Relaxed structures from a DFT study of these cases:
- a 2-atom Fe cluster on bare monoclinic HfO2(-111)
- a single Fe adatom on bare monoclinic HfO2(-111)
- a 3-atom Fe cluster on bare monoclinic HfO2(-111)
- a 4-atom Fe cluster on bare monoclinic HfO2(-111)
- a 5-atom Fe cluster on bare monoclinic HfO2(-111)
- a 6-atom Fe cluster on bare monoclinic HfO2(-111)

They can include metastable forms and reference structures, such as a clean host or a free molecule. Learned potentials proposed many of the starting structures, and made any amorphous part.

A slab (Fe5Hf36O72, net moment 16 μB), relaxed in r2SCAN+rVV10 with the first 36 atoms held:
113
Lattice="11.8704 0 0 -4.9449 11.0328 0 0 0 27.3" pbc="T T F"
O 7.924 3.174 2
O 2.319 6.852 2
O -3.286 10.529 2
O 10.59 0.416 2.448
O 4.985 4.093 2.448
O -0.62 7.771 2.448
O 4.385 0.5 2.553
O -1.22 4.177 2.553
O 5.045 7.855 2.553
O 8.164 0.628 2.949
Hf 9.442 2.306 2.904
O 2.559 4.306 2.949
Hf 3.837 5.984 2.904
O -3.046 7.983 2.949
Hf -1.768 9.662 2.904
O 1.771 1.988 3.136
O 8.036 5.665 3.136
O 2.431 9.343 3.136
Hf 3.79 2.556 3.16
Hf -1.815 6.234 3.16
Hf 4.451 9.911 3.16
Hf 6.25 0.095 3.445
Hf 0.579 0.316 3.425
Hf 0.645 3.772 3.445
Hf 6.844 3.994 3.425
Hf 6.91 7.45 3.445
Hf 1.239 7.671 3.425
O 5.826 2.098 3.943
O 0.221 5.776 3.943
O 6.486 9.454 3.943
O -0.571 2.208 4.154
O 5.695 5.886 4.154
O 0.09 9.564 4.154
O 8.513 3.06 4.492
O 2.908 6.738 4.492
O -2.697 10.416 4.492
O 3.738 2.882 5.134
O -1.871 6.585 5.136
O 4.392 10.255 5.12
O 6.633 0.184 5.496
O 1.033 3.855 5.497
O 7.298 7.519 5.506
O 0.228 0.271 5.729
O 6.499 3.942 5.732
O 0.889 7.616 5.739
Hf 5.483 2.011 6.036
Hf -0.13 5.708 6.028
Hf 6.158 9.387 6.058
O 4.217 0.429 6.234
O -1.398 4.11 6.172
O 4.886 7.775 6.225
Hf -0.292 2.237 6.264
Hf 5.978 5.918 6.268
Hf 0.387 9.601 6.289
Hf 8.54 3.534 6.472
O 4.027 5.342 6.536
Hf 2.934 7.215 6.491
Hf -2.681 10.854 6.516
O 9.64 1.69 6.584
O -1.548 9.026 6.576
Hf 8.381 0.068 6.741
Hf 2.773 3.765 6.724
Hf -2.843 7.478 6.774
O 1.775 1.825 7.039
O 2.438 9.187 7.039
O 8.032 5.519 7.065
O 7.219 1.921 7.287
O 1.612 5.591 7.287
O -3.97 9.29 7.263
O 5.126 10.254 7.596
O 4.533 2.907 7.655
O -1.095 6.538 7.65
O -0.219 2.794 8.26
O 5.954 6.242 8.308
O 0.428 10.048 8.29
O 8.817 3.578 8.597
O 3.24 7.212 8.606
O -2.376 10.963 8.685
O 2.446 3.667 8.826
O 8.031 -0.001 8.867
O -3.182 7.372 8.858
Hf 1.48 1.766 9.226
Hf 7.711 5.434 9.25
O 0.094 0.19 9.34
Hf 7.601 2.007 9.333
Hf 2.009 5.661 9.334
Hf 2.043 9.12 9.352
O 6.25 8.77 9.486
Hf -3.664 9.395 9.548
Hf 4.495 3.272 9.621
Hf -1.116 6.85 9.617
Hf 5.063 10.52 9.629
O 6.514 3.817 9.715
O 0.911 7.42 9.659
O 5.684 1.507 9.834
Hf -1.227 3.467 9.821
Hf 5.035 7.162 9.83
O 0.119 5.092 9.89
Hf -0.508 10.859 9.913
O -1.464 8.872 10.034
O 9.451 1.667 10.236
O 3.881 5.273 10.246
O -2.349 5.302 10.305
O 3.902 8.96 10.349
O 3.259 1.794 10.442
O 0.274 2.488 10.782
O 6.689 6.391 10.804
O 1.032 9.972 10.791
Fe 0.068 0.655 11.406
Fe 8.009 7.507 11.683
Fe 2.387 0.479 11.892
Fe -1.956 9.113 11.932
Fe -4.035 9.752 12.457

A slab (Fe5Hf36O72, net moment 14 μB), relaxed in r2SCAN+rVV10 with the first 36 atoms held:
113
Lattice="11.8704 0 0 -4.9449 11.0328 0 0 0 27.3" pbc="T T F"
O 7.924 3.174 2
O 2.319 6.852 2
O -3.286 10.529 2
O 10.59 0.416 2.448
O 4.985 4.093 2.448
O -0.62 7.771 2.448
O 4.385 0.5 2.553
O -1.22 4.177 2.553
O 5.045 7.855 2.553
O 8.164 0.628 2.949
Hf 9.442 2.306 2.904
O 2.559 4.306 2.949
Hf 3.837 5.984 2.904
O -3.046 7.983 2.949
Hf -1.768 9.662 2.904
O 1.771 1.988 3.136
O 8.036 5.665 3.136
O 2.431 9.343 3.136
Hf 3.79 2.556 3.16
Hf -1.815 6.234 3.16
Hf 4.451 9.911 3.16
Hf 6.25 0.095 3.445
Hf 0.579 0.316 3.425
Hf 0.645 3.772 3.445
Hf 6.844 3.994 3.425
Hf 6.91 7.45 3.445
Hf 1.239 7.671 3.425
O 5.826 2.098 3.943
O 0.221 5.776 3.943
O 6.486 9.454 3.943
O -0.571 2.208 4.154
O 5.695 5.886 4.154
O 0.09 9.564 4.154
O 8.513 3.06 4.492
O 2.908 6.738 4.492
O -2.697 10.416 4.492
O 3.739 2.909 5.124
O -1.865 6.566 5.13
O 4.394 10.259 5.135
O 6.638 0.166 5.501
O 1.033 3.862 5.501
O 7.297 7.535 5.493
O 0.226 0.264 5.737
O 6.489 3.949 5.73
O 0.894 7.623 5.732
Hf -0.115 5.694 6.029
Hf 6.138 9.384 6.026
Hf 5.491 2.03 6.05
O 4.216 0.424 6.187
O -1.381 4.105 6.221
O 4.87 7.786 6.178
Hf -0.283 2.245 6.299
Hf 5.974 5.916 6.269
Hf 0.379 9.599 6.267
Hf 8.536 3.513 6.502
Hf 2.935 7.226 6.496
Hf -2.671 10.9 6.487
O 9.648 1.668 6.571
O 4.044 5.358 6.606
O -1.572 9.028 6.563
Hf 2.781 3.745 6.745
Hf -2.834 7.445 6.718
Hf 8.363 0.099 6.763
O 1.765 1.841 7.038
O 8.034 5.509 7.033
O 2.422 9.201 7.071
O 7.234 1.932 7.246
O 1.616 5.606 7.282
O -3.998 9.27 7.275
O 4.466 2.839 7.635
O -1.077 6.583 7.638
O 5.178 10.224 7.652
O -0.285 2.631 8.323
O 6.053 6.477 8.272
O 0.385 10.059 8.283
O 3.233 7.247 8.618
O -2.398 10.905 8.597
O 8.893 3.627 8.659
O -3.164 7.355 8.814
O 8.049 0.037 8.862
O 2.406 3.685 8.851
Hf 7.73 5.452 9.241
Hf 1.395 1.758 9.33
O 6.396 3.858 9.316
Hf 1.993 5.694 9.323
Hf -3.611 9.345 9.319
Hf 7.635 2.066 9.425
Hf 2.073 9.192 9.361
Hf -1.104 6.973 9.591
Hf 5.15 10.526 9.619
O 0.235 0.069 9.671
Hf 4.403 3.232 9.653
O 0.9 7.505 9.657
O 5.669 1.469 9.778
O 0.066 5.187 9.827
Hf 5.038 7.132 9.839
Hf -0.582 10.821 9.84
O 6.38 8.762 9.887
Hf -1.139 3.49 9.983
O 3.84 5.309 10.221
O -1.733 8.969 10.218
O 9.643 1.475 10.265
O 3.257 1.627 10.314
O 3.93 9.011 10.327
O -2.339 5.546 10.444
O 0.42 2.623 10.791
O 6.498 6.093 10.799
O 0.983 10.037 10.787
Fe 6.581 4.193 11.459
Fe 6.157 1.853 11.748
Fe 8.708 2.265 11.766
Fe 8.889 4.557 12.015
Fe 7.371 3.194 13.331

A slab (Fe5Hf36O72, net moment 14 μB), relaxed in PBEsol with the first 36 atoms held:
113
Lattice="11.8704 0 0 -4.9449 11.0328 0 0 0 27.3" pbc="T T F"
O 7.924 3.174 2
O 2.319 6.852 2
O -3.286 10.529 2
O 10.59 0.416 2.448
O 4.985 4.093 2.448
O -0.62 7.771 2.448
O 4.385 0.5 2.553
O -1.22 4.177 2.553
O 5.045 7.855 2.553
O 8.164 0.628 2.949
Hf 9.442 2.306 2.904
O 2.559 4.306 2.949
Hf 3.837 5.984 2.904
O -3.046 7.983 2.949
Hf -1.768 9.662 2.904
O 1.771 1.988 3.136
O 8.036 5.665 3.136
O 2.431 9.343 3.136
Hf 3.79 2.556 3.16
Hf -1.815 6.234 3.16
Hf 4.451 9.911 3.16
Hf 6.25 0.095 3.445
Hf 0.579 0.316 3.425
Hf 0.645 3.772 3.445
Hf 6.844 3.994 3.425
Hf 6.91 7.45 3.445
Hf 1.239 7.671 3.425
O 5.826 2.098 3.943
O 0.221 5.776 3.943
O 6.486 9.454 3.943
O -0.571 2.208 4.154
O 5.695 5.886 4.154
O 0.09 9.564 4.154
O 8.513 3.06 4.492
O 2.908 6.738 4.492
O -2.697 10.416 4.492
O 3.738 2.888 5.136
O -1.872 6.58 5.137
O 4.392 10.254 5.119
O 6.631 0.185 5.492
O 1.03 3.861 5.496
O 7.297 7.52 5.504
O 0.223 0.269 5.726
O 6.501 3.943 5.73
O 0.891 7.609 5.737
Hf 5.477 2.008 6.031
Hf -0.135 5.704 6.026
Hf 6.155 9.381 6.05
O 4.215 0.428 6.218
O -1.403 4.107 6.173
O 4.881 7.771 6.214
Hf -0.292 2.241 6.261
Hf 5.983 5.922 6.269
Hf 0.389 9.599 6.277
Hf 8.532 3.533 6.475
O 4.033 5.34 6.549
Hf 2.932 7.207 6.49
Hf -2.688 10.857 6.509
O 9.638 1.689 6.588
O -1.546 9.029 6.572
Hf 8.378 0.07 6.738
Hf 2.774 3.762 6.734
Hf -2.839 7.483 6.781
O 1.764 1.834 7.026
O 2.435 9.181 7.034
O 8.027 5.521 7.071
O 7.213 1.919 7.283
O 1.617 5.579 7.292
O -3.97 9.287 7.256
O 5.111 10.235 7.593
O 4.525 2.893 7.664
O -1.094 6.541 7.65
O -0.22 2.804 8.257
O 5.965 6.281 8.307
O 0.44 10.06 8.274
O 8.8 3.579 8.6
O 3.239 7.215 8.61
O -2.366 10.979 8.64
O 2.451 3.648 8.849
O 8.02 0.003 8.856
O -3.173 7.378 8.862
Hf 1.46 1.763 9.217
O 0.072 0.196 9.275
Hf 7.592 2.015 9.324
Hf 7.714 5.447 9.257
Hf 2.014 5.66 9.336
Hf 2.048 9.108 9.335
O 6.252 8.795 9.517
Hf -3.658 9.433 9.528
Hf 4.484 3.25 9.635
Hf -1.121 6.839 9.627
Hf 5.048 10.536 9.616
O 6.492 3.832 9.706
O 0.913 7.413 9.658
Hf -1.231 3.463 9.822
Hf 5.04 7.178 9.83
O 5.677 1.515 9.851
O 0.121 5.091 9.894
Hf -0.491 10.836 9.892
O -1.418 8.883 10.019
O 9.437 1.656 10.219
O 3.89 5.269 10.237
O -2.344 5.285 10.295
O 3.898 8.97 10.337
O 3.237 1.735 10.503
O 0.245 2.486 10.793
O 6.708 6.433 10.809
O 1.045 9.97 10.778
Fe 0.147 0.627 11.302
Fe 2.33 0.376 11.628
Fe 7.949 7.648 11.632
Fe -2.086 9.09 11.803
Fe -4.157 9.799 12.477

A slab (Fe5Hf36O72, net moment 14 μB), relaxed in rev-vdW-DF2 with the first 36 atoms held:
113
Lattice="11.8704 0 0 -4.9449 11.0328 0 0 0 27.3" pbc="T T F"
O 7.924 3.174 2
O 2.319 6.852 2
O -3.286 10.529 2
O 10.59 0.416 2.448
O 4.985 4.093 2.448
O -0.62 7.771 2.448
O 4.385 0.5 2.553
O -1.22 4.177 2.553
O 5.045 7.855 2.553
O 8.164 0.628 2.949
Hf 9.442 2.306 2.904
O 2.559 4.306 2.949
Hf 3.837 5.984 2.904
O -3.046 7.983 2.949
Hf -1.768 9.662 2.904
O 1.771 1.988 3.136
O 8.036 5.665 3.136
O 2.431 9.343 3.136
Hf 3.79 2.556 3.16
Hf -1.815 6.234 3.16
Hf 4.451 9.911 3.16
Hf 6.25 0.095 3.445
Hf 0.579 0.316 3.425
Hf 0.645 3.772 3.445
Hf 6.844 3.994 3.425
Hf 6.91 7.45 3.445
Hf 1.239 7.671 3.425
O 5.826 2.098 3.943
O 0.221 5.776 3.943
O 6.486 9.454 3.943
O -0.571 2.208 4.154
O 5.695 5.886 4.154
O 0.09 9.564 4.154
O 8.513 3.06 4.492
O 2.908 6.738 4.492
O -2.697 10.416 4.492
O 4.39 10.257 5.133
O 3.733 2.888 5.15
O -1.876 6.584 5.151
O 6.636 0.186 5.506
O 1.036 3.861 5.51
O 7.302 7.522 5.519
O 0.222 0.268 5.747
O 6.496 3.941 5.751
O 0.887 7.609 5.757
Hf -0.134 5.707 6.046
Hf 5.478 2.011 6.053
Hf 6.156 9.384 6.073
O 4.212 0.427 6.24
O -1.405 4.106 6.19
O 4.879 7.771 6.233
Hf -0.291 2.242 6.285
Hf 5.982 5.922 6.293
Hf 0.389 9.601 6.302
Hf 8.53 3.528 6.495
Hf 2.929 7.202 6.512
Hf -2.69 10.852 6.533
O 9.638 1.683 6.608
O 4.03 5.335 6.567
O -1.547 9.023 6.597
Hf 8.378 0.062 6.767
Hf 2.772 3.753 6.763
Hf -2.843 7.474 6.81
O 1.763 1.829 7.063
O 8.026 5.519 7.1
O 2.434 9.179 7.062
O 7.207 1.913 7.321
O 1.609 5.574 7.331
O -3.977 9.283 7.299
O 5.117 10.227 7.637
O 4.531 2.889 7.706
O -1.093 6.53 7.691
O -0.231 2.793 8.301
O 5.955 6.27 8.349
O 0.432 10.054 8.318
O 8.803 3.575 8.632
O 3.243 7.213 8.645
O -2.363 10.974 8.687
O 2.449 3.644 8.893
O -3.178 7.373 8.907
O 3.076 11.028 8.902
O 0.076 0.187 9.348
Hf 1.455 1.755 9.275
Hf 7.711 5.442 9.305
Hf 7.589 2.009 9.376
Hf 2.009 5.656 9.388
Hf 2.048 9.109 9.392
O 6.255 8.786 9.585
Hf -3.651 9.416 9.596
Hf 4.48 3.247 9.694
Hf -1.126 6.837 9.679
O 0.908 7.414 9.708
Hf 5.05 10.53 9.676
O 6.492 3.827 9.77
O 5.673 1.504 9.902
Hf -1.238 3.458 9.883
Hf 5.034 7.165 9.894
O 0.118 5.085 9.951
Hf -0.503 10.831 9.951
O -1.44 8.878 10.088
O 9.43 1.654 10.293
O 3.88 5.269 10.314
O -2.354 5.279 10.366
O 3.894 8.96 10.414
O 3.232 1.737 10.57
O 1.042 9.963 10.847
O 0.253 2.491 10.857
O 6.707 6.419 10.874
Fe 0.132 0.633 11.429
Fe 2.333 0.373 11.739
Fe 7.948 7.619 11.757
Fe -2.075 9.079 11.924
Fe -4.17 9.786 12.603

A slab (Fe5Hf36O72, net moment 14 μB), relaxed in PBEsol with the first 36 atoms held:
113
Lattice="11.8704 0 0 -4.9449 11.0328 0 0 0 27.3" pbc="T T F"
O 7.924 3.174 2
O 2.319 6.852 2
O -3.286 10.529 2
O 10.59 0.416 2.448
O 4.985 4.093 2.448
O -0.62 7.771 2.448
O 4.385 0.5 2.553
O -1.22 4.177 2.553
O 5.045 7.855 2.553
O 8.164 0.628 2.949
Hf 9.442 2.306 2.904
O 2.559 4.306 2.949
Hf 3.837 5.984 2.904
O -3.046 7.983 2.949
Hf -1.768 9.662 2.904
O 1.771 1.988 3.136
O 8.036 5.665 3.136
O 2.431 9.343 3.136
Hf 3.79 2.556 3.16
Hf -1.815 6.234 3.16
Hf 4.451 9.911 3.16
Hf 6.25 0.095 3.445
Hf 0.579 0.316 3.425
Hf 0.645 3.772 3.445
Hf 6.844 3.994 3.425
Hf 6.91 7.45 3.445
Hf 1.239 7.671 3.425
O 5.826 2.098 3.943
O 0.221 5.776 3.943
O 6.486 9.454 3.943
O -0.571 2.208 4.154
O 5.695 5.886 4.154
O 0.09 9.564 4.154
O 8.513 3.06 4.492
O 2.908 6.738 4.492
O -2.697 10.416 4.492
O 3.737 2.907 5.124
O -1.866 6.564 5.129
O 4.393 10.257 5.135
O 6.635 0.166 5.498
O 1.032 3.861 5.499
O 7.295 7.537 5.491
O 0.228 0.263 5.734
O 6.489 3.947 5.725
O 0.894 7.621 5.729
Hf 5.488 2.025 6.044
Hf -0.118 5.689 6.023
Hf 6.134 9.38 6.021
O 4.211 0.422 6.181
O -1.384 4.103 6.216
O 4.865 7.784 6.173
Hf -0.28 2.247 6.295
Hf 5.976 5.918 6.264
Hf 0.382 9.601 6.265
Hf 8.53 3.509 6.499
Hf 2.929 7.223 6.494
Hf -2.676 10.896 6.488
O 9.651 1.669 6.576
O 4.044 5.358 6.605
O -1.569 9.028 6.569
Hf 2.783 3.747 6.748
Hf -2.833 7.447 6.721
Hf 8.364 0.102 6.765
O 1.761 1.84 7.04
O 8.03 5.509 7.028
O 2.417 9.2 7.068
O 7.234 1.929 7.237
O 1.615 5.602 7.277
O -3.996 9.266 7.273
O 4.466 2.839 7.634
O -1.083 6.576 7.632
O 5.176 10.221 7.645
O -0.281 2.645 8.319
O 6.056 6.486 8.263
O 0.389 10.079 8.277
O 3.23 7.246 8.616
O -2.401 10.907 8.601
O 8.892 3.629 8.652
O 2.404 3.683 8.849
O -3.166 7.351 8.814
O 8.048 0.036 8.86
Hf 7.73 5.449 9.23
Hf 1.394 1.754 9.326
O 6.392 3.853 9.296
Hf 1.991 5.694 9.317
Hf -3.609 9.345 9.316
Hf 7.638 2.068 9.42
Hf 2.073 9.187 9.351
Hf 4.402 3.235 9.648
Hf -1.106 6.968 9.585
O 0.894 7.502 9.635
Hf 5.146 10.522 9.614
O 0.232 0.066 9.664
O 5.674 1.47 9.804
Hf 5.038 7.128 9.83
Hf -0.577 10.819 9.842
O 0.067 5.19 9.851
O 6.382 8.761 9.899
Hf -1.139 3.486 9.976
O 3.833 5.308 10.215
O -1.731 8.964 10.207
O 9.648 1.474 10.261
O 3.259 1.633 10.305
O 3.931 9.007 10.314
O -2.341 5.534 10.441
O 0.412 2.614 10.789
O 6.485 6.073 10.785
O 0.977 10.01 10.778
Fe 6.608 4.181 11.407
Fe 6.203 1.879 11.724
Fe 8.693 2.288 11.717
Fe 8.864 4.56 11.99
Fe 7.391 3.188 13.268

A slab (Fe5Hf36O72, net moment 14 μB), relaxed in rev-vdW-DF2 with the first 36 atoms held:
113
Lattice="11.8704 0 0 -4.9449 11.0328 0 0 0 27.3" pbc="T T F"
O 7.924 3.174 2
O 2.319 6.852 2
O -3.286 10.529 2
O 10.59 0.416 2.448
O 4.985 4.093 2.448
O -0.62 7.771 2.448
O 4.385 0.5 2.553
O -1.22 4.177 2.553
O 5.045 7.855 2.553
O 8.164 0.628 2.949
Hf 9.442 2.306 2.904
O 2.559 4.306 2.949
Hf 3.837 5.984 2.904
O -3.046 7.983 2.949
Hf -1.768 9.662 2.904
O 1.771 1.988 3.136
O 8.036 5.665 3.136
O 2.431 9.343 3.136
Hf 3.79 2.556 3.16
Hf -1.815 6.234 3.16
Hf 4.451 9.911 3.16
Hf 6.25 0.095 3.445
Hf 0.579 0.316 3.425
Hf 0.645 3.772 3.445
Hf 6.844 3.994 3.425
Hf 6.91 7.45 3.445
Hf 1.239 7.671 3.425
O 5.826 2.098 3.943
O 0.221 5.776 3.943
O 6.486 9.454 3.943
O -0.571 2.208 4.154
O 5.695 5.886 4.154
O 0.09 9.564 4.154
O 8.513 3.06 4.492
O 2.908 6.738 4.492
O -2.697 10.416 4.492
O 3.735 2.911 5.138
O -1.87 6.565 5.144
O 4.39 10.26 5.149
O 6.641 0.168 5.513
O 1.036 3.863 5.513
O 7.301 7.538 5.505
O 6.487 3.946 5.746
O 0.89 7.62 5.75
O 0.224 0.261 5.754
Hf -0.117 5.692 6.045
Hf 6.135 9.383 6.042
Hf 5.488 2.027 6.066
O 4.209 0.421 6.2
O -1.387 4.102 6.239
O 4.864 7.784 6.191
Hf -0.28 2.248 6.321
Hf 5.976 5.92 6.288
Hf 0.381 9.602 6.29
Hf 8.528 3.503 6.521
Hf 2.927 7.218 6.516
Hf -2.678 10.891 6.509
O 9.65 1.663 6.598
O 4.044 5.354 6.628
O -1.571 9.023 6.589
Hf -2.835 7.438 6.749
Hf 8.361 0.092 6.795
Hf 2.781 3.739 6.775
O 1.761 1.837 7.067
O 8.03 5.504 7.062
O 2.418 9.197 7.097
O 7.228 1.924 7.279
O 1.609 5.597 7.317
O -4.004 9.261 7.312
O 4.467 2.829 7.674
O -1.078 6.569 7.676
O 5.178 10.211 7.691
O 6.045 6.478 8.307
O 0.379 10.062 8.322
O -0.287 2.639 8.361
O -2.394 10.904 8.635
O 8.892 3.623 8.697
O 3.234 7.243 8.652
O 8.046 0.031 8.908
O 2.405 3.678 8.893
O -3.167 7.346 8.858
Hf 7.725 5.444 9.282
Hf 1.392 1.755 9.381
O 6.388 3.849 9.35
Hf 1.988 5.689 9.37
Hf 2.07 9.185 9.409
Hf -3.611 9.341 9.369
Hf 7.631 2.061 9.478
Hf -1.113 6.96 9.644
O 0.231 0.065 9.717
Hf 4.402 3.228 9.706
O 0.891 7.499 9.699
Hf 5.144 10.518 9.673
O 5.668 1.463 9.853
O 0.063 5.179 9.9
Hf 5.033 7.122 9.895
Hf -0.585 10.814 9.903
Hf -1.15 3.479 10.036
O 6.382 8.754 9.959
O 9.642 1.471 10.326
O 3.826 5.305 10.291
O -1.741 8.961 10.285
O 3.252 1.625 10.383
O 3.924 9 10.393
O -2.352 5.523 10.51
O 0.98 10.011 10.848
O 0.414 2.613 10.855
O 6.497 6.074 10.852
Fe 6.605 4.18 11.527
Fe 6.193 1.859 11.827
Fe 8.685 2.277 11.808
Fe 8.877 4.56 12.114
Fe 7.383 3.165 13.399

A slab (Fe6Hf36O72, net moment 18 μB), relaxed in r2SCAN+rVV10 with the first 36 atoms held:
114
Lattice="11.8704 0 0 -4.9449 11.0328 0 0 0 27.3" pbc="T T F"
O 7.924 3.174 2
O 2.319 6.852 2
O -3.286 10.529 2
O 10.59 0.416 2.448
O 4.985 4.093 2.448
O -0.62 7.771 2.448
O 4.385 0.5 2.553
O -1.22 4.177 2.553
O 5.045 7.855 2.553
O 8.164 0.628 2.949
Hf 9.442 2.306 2.904
O 2.559 4.306 2.949
Hf 3.837 5.984 2.904
O -3.046 7.983 2.949
Hf -1.768 9.662 2.904
O 1.771 1.988 3.136
O 8.036 5.665 3.136
O 2.431 9.343 3.136
Hf 3.79 2.556 3.16
Hf -1.815 6.234 3.16
Hf 4.451 9.911 3.16
Hf 6.25 0.095 3.445
Hf 0.579 0.316 3.425
Hf 0.645 3.772 3.445
Hf 6.844 3.994 3.425
Hf 6.91 7.45 3.445
Hf 1.239 7.671 3.425
O 5.826 2.098 3.943
O 0.221 5.776 3.943
O 6.486 9.454 3.943
O -0.571 2.208 4.154
O 5.695 5.886 4.154
O 0.09 9.564 4.154
O 8.513 3.06 4.492
O 2.908 6.738 4.492
O -2.697 10.416 4.492
O 3.735 2.89 5.137
O -1.869 6.583 5.136
O 4.395 10.266 5.109
O 6.63 0.186 5.495
O 1.037 3.858 5.5
O 7.301 7.52 5.502
O 0.225 0.274 5.731
O 6.5 3.95 5.733
O 0.89 7.616 5.737
Hf 5.477 2.016 6.032
Hf -0.125 5.71 6.022
Hf 6.167 9.381 6.047
O 4.22 0.428 6.23
O -1.395 4.109 6.169
O 4.881 7.772 6.184
Hf -0.287 2.239 6.273
Hf 5.979 5.925 6.274
Hf 0.382 9.6 6.293
Hf 8.542 3.545 6.473
Hf 2.941 7.223 6.491
Hf -2.684 10.86 6.519
O 9.647 1.686 6.617
O 4.035 5.347 6.582
O -1.549 9.027 6.574
Hf 8.377 0.066 6.717
Hf 2.77 3.761 6.74
Hf -2.848 7.487 6.777
O 2.429 9.192 7.031
O 1.77 1.829 7.053
O 8.038 5.529 7.058
O 7.215 1.935 7.273
O 1.625 5.601 7.293
O -3.974 9.289 7.257
O -1.086 6.545 7.641
O 5.096 10.188 7.572
O 4.523 2.899 7.655
O -0.214 2.818 8.268
O 5.999 6.337 8.307
O 0.417 10.024 8.314
O 8.812 3.602 8.599
O 3.264 7.261 8.63
O -2.345 10.948 8.658
O 8.008 0.015 8.841
O 2.446 3.663 8.851
O -3.163 7.402 8.867
O 0.089 0.206 9.253
Hf 1.452 1.745 9.267
Hf 7.57 2.03 9.307
Hf 7.734 5.465 9.256
Hf 2.028 5.676 9.33
Hf 2.058 9.141 9.362
Hf 4.48 3.258 9.622
Hf -1.087 6.85 9.597
O 6.265 8.833 9.642
Hf -3.636 9.449 9.566
Hf 5.059 10.658 9.565
O 6.493 3.832 9.661
O 0.937 7.43 9.652
O 5.664 1.504 9.832
Hf -1.224 3.5 9.815
O 0.145 5.102 9.896
Hf 5.038 7.164 9.858
Hf -0.515 10.824 9.946
O -1.412 8.821 10.124
O 9.439 1.685 10.186
O 3.899 5.287 10.234
O -2.322 5.327 10.303
O 3.932 9.027 10.435
O 3.243 1.778 10.48
O 0.212 2.478 10.817
O 6.69 6.324 10.8
O 1.065 9.997 10.804
Fe -0.161 0.708 11.598
Fe 2.224 0.537 11.739
Fe -2.336 9.168 11.78
Fe 7.342 7.725 11.926
Fe 5.59 9.427 11.874
Fe -4.228 9.969 12.805

A slab (Fe6Hf36O72, net moment 18 μB), relaxed in r2SCAN+rVV10 with the first 36 atoms held:
114
Lattice="11.8704 0 0 -4.9449 11.0328 0 0 0 27.3" pbc="T T F"
O 7.924 3.174 2
O 2.319 6.852 2
O -3.286 10.529 2
O 10.59 0.416 2.448
O 4.985 4.093 2.448
O -0.62 7.771 2.448
O 4.385 0.5 2.553
O -1.22 4.177 2.553
O 5.045 7.855 2.553
O 8.164 0.628 2.949
Hf 9.442 2.306 2.904
O 2.559 4.306 2.949
Hf 3.837 5.984 2.904
O -3.046 7.983 2.949
Hf -1.768 9.662 2.904
O 1.771 1.988 3.136
O 8.036 5.665 3.136
O 2.431 9.343 3.136
Hf 3.79 2.556 3.16
Hf -1.815 6.234 3.16
Hf 4.451 9.911 3.16
Hf 6.25 0.095 3.445
Hf 0.579 0.316 3.425
Hf 0.645 3.772 3.445
Hf 6.844 3.994 3.425
Hf 6.91 7.45 3.445
Hf 1.239 7.671 3.425
O 5.826 2.098 3.943
O 0.221 5.776 3.943
O 6.486 9.454 3.943
O -0.571 2.208 4.154
O 5.695 5.886 4.154
O 0.09 9.564 4.154
O 8.513 3.06 4.492
O 2.908 6.738 4.492
O -2.697 10.416 4.492
O 3.732 2.893 5.133
O -1.873 6.578 5.126
O 4.397 10.237 5.135
O 6.638 0.176 5.494
O 1.029 3.837 5.502
O 7.299 7.541 5.502
O 0.234 0.267 5.732
O 6.492 3.938 5.739
O 0.885 7.631 5.726
Hf 5.483 2.023 6.025
Hf 6.151 9.371 6.033
Hf -0.121 5.712 6.054
O 4.21 0.43 6.184
O -1.385 4.097 6.217
O 4.881 7.788 6.218
Hf -0.284 2.24 6.276
Hf 5.987 5.925 6.292
Hf 0.366 9.594 6.269
Hf 8.537 3.536 6.489
Hf 2.931 7.197 6.497
Hf -2.674 10.9 6.492
O 9.634 1.666 6.554
O 4.047 5.349 6.576
O -1.569 9.043 6.596
Hf 8.379 0.082 6.728
Hf 2.763 3.779 6.749
Hf -2.818 7.423 6.759
O 8.033 5.513 7.041
O 2.422 9.19 7.041
O 1.757 1.846 7.076
O 1.634 5.613 7.231
O 7.213 1.901 7.282
O -3.993 9.283 7.29
O 4.521 2.868 7.639
O -1.124 6.55 7.628
O 5.197 10.268 7.654
O -0.304 2.613 8.316
O 5.992 6.342 8.302
O 0.424 10.112 8.287
O 8.818 3.529 8.593
O -2.403 10.945 8.618
O 3.258 7.316 8.653
O 2.433 3.692 8.837
O 3.101 11.015 8.835
O -3.196 7.361 8.868
Hf 1.425 1.811 9.341
Hf 7.601 1.978 9.329
Hf 7.634 5.436 9.325
Hf 2.115 9.12 9.259
Hf -3.624 9.378 9.332
Hf 2.013 5.72 9.402
O 0.78 7.508 9.421
Hf 4.49 3.157 9.602
Hf 5.149 10.626 9.621
O 0.232 0.161 9.74
O 6.504 3.735 9.668
O 0.044 5.106 9.664
Hf -1.222 6.878 9.695
Hf -1.265 3.478 9.834
O 6.321 8.864 9.828
O 5.719 1.399 9.882
Hf -0.574 10.797 9.855
Hf 5.098 7.16 9.96
O 4.112 5.163 10.114
O 9.479 1.61 10.236
O -1.786 9.02 10.218
O 3.263 1.647 10.327
O 9.486 5.275 10.308
O 3.903 9.176 10.482
O 0.383 2.784 10.84
O 6.665 6.308 10.784
O 0.902 9.78 10.811
Fe 0.873 7.842 11.484
Fe 0.875 4.614 11.718
Fe 3.13 5.689 11.702
Fe 3.191 8.044 12.004
Fe -0.598 6.389 12.551
Fe 1.65 6.414 13.226
